Relaxed crystal structures

CoTe (P63/mmc), no spin, relaxed in r2SCAN:
{"group": "P6_3/mmc", "cell": {"a": 3.864, "c": 5.329}, "sites": [["Co", "2a", 0, 0, 0], ["Te", "2c", "1/3", "2/3", 0.25]]}
